Relaxed crystal structures

Ni5O4(AsO4)2 (P-1), relaxed in r2SCAN:
{"group": "P-1", "cell": {"a": 5.798, "b": 8.545, "c": 6.394, "alpha": 47.53, "beta": 65.54, "gamma": 60.27}, "sites": [["Ni", "1d", 0.5, 0, 0], ["Ni", "2i", 0.0032, 0.3256, 0.0029], ["Ni", "2i", 0.508, 0.3264, 0.0124], ["As", "2i", 0.9547, 0.8296, 0.37], ["O", "2i", 0.1334, -0.0122, 0.2576], ["O", "2i", 0.6493, -0.0043, 0.2471], ["O", "2i", 0.1254, 0.6666, 0.2552], ["O", "2i", 0.1107, 0.3341, 0.261], ["O", "2i", 0.6447, 0.697, 0.1636], ["O", "2i", 0.6517, 0.3633, 0.1787]]}

Ni2CoO4 (Fd-3m), relaxed in r2SCAN:
{"group": "Fd-3m", "origin": 2, "cell": {"a": 8.127}, "sites": [["Ni", "16c", 0, 0, 0], ["Co", "8b", 0.375, 0.375, 0.375], ["O", "32e", 0.2436, 0.2436, 0.2436]]}

Cu3Ni4ZrO12 (Im-3), relaxed in r2SCAN:
{"group": "Im-3", "cell": {"a": 7.13}, "sites": [["Cu", "6b", 0, 0.5, 0.5], ["Ni", "8c", 0.25, 0.25, 0.25], ["Zr", "2a", 0, 0, 0], ["O", "24g", 0, 0.1679, 0.2963]]}

Ni2ScSbO6 (R3), relaxed in r2SCAN:
{"group": "R3", "cell": {"a": 5.16, "c": 14.056}, "sites": [["Ni", "3a", 0, 0, 0], ["Ni", "3a", 0, 0, 0.4952], ["Sc", "3a", 0, 0, 0.2021], ["Sb", "3a", 0, 0, 0.6958], ["O", "9b", 0.028, 0.3482, 0.763], ["O", "9b", 0.0354, 0.6639, 0.2679]]}
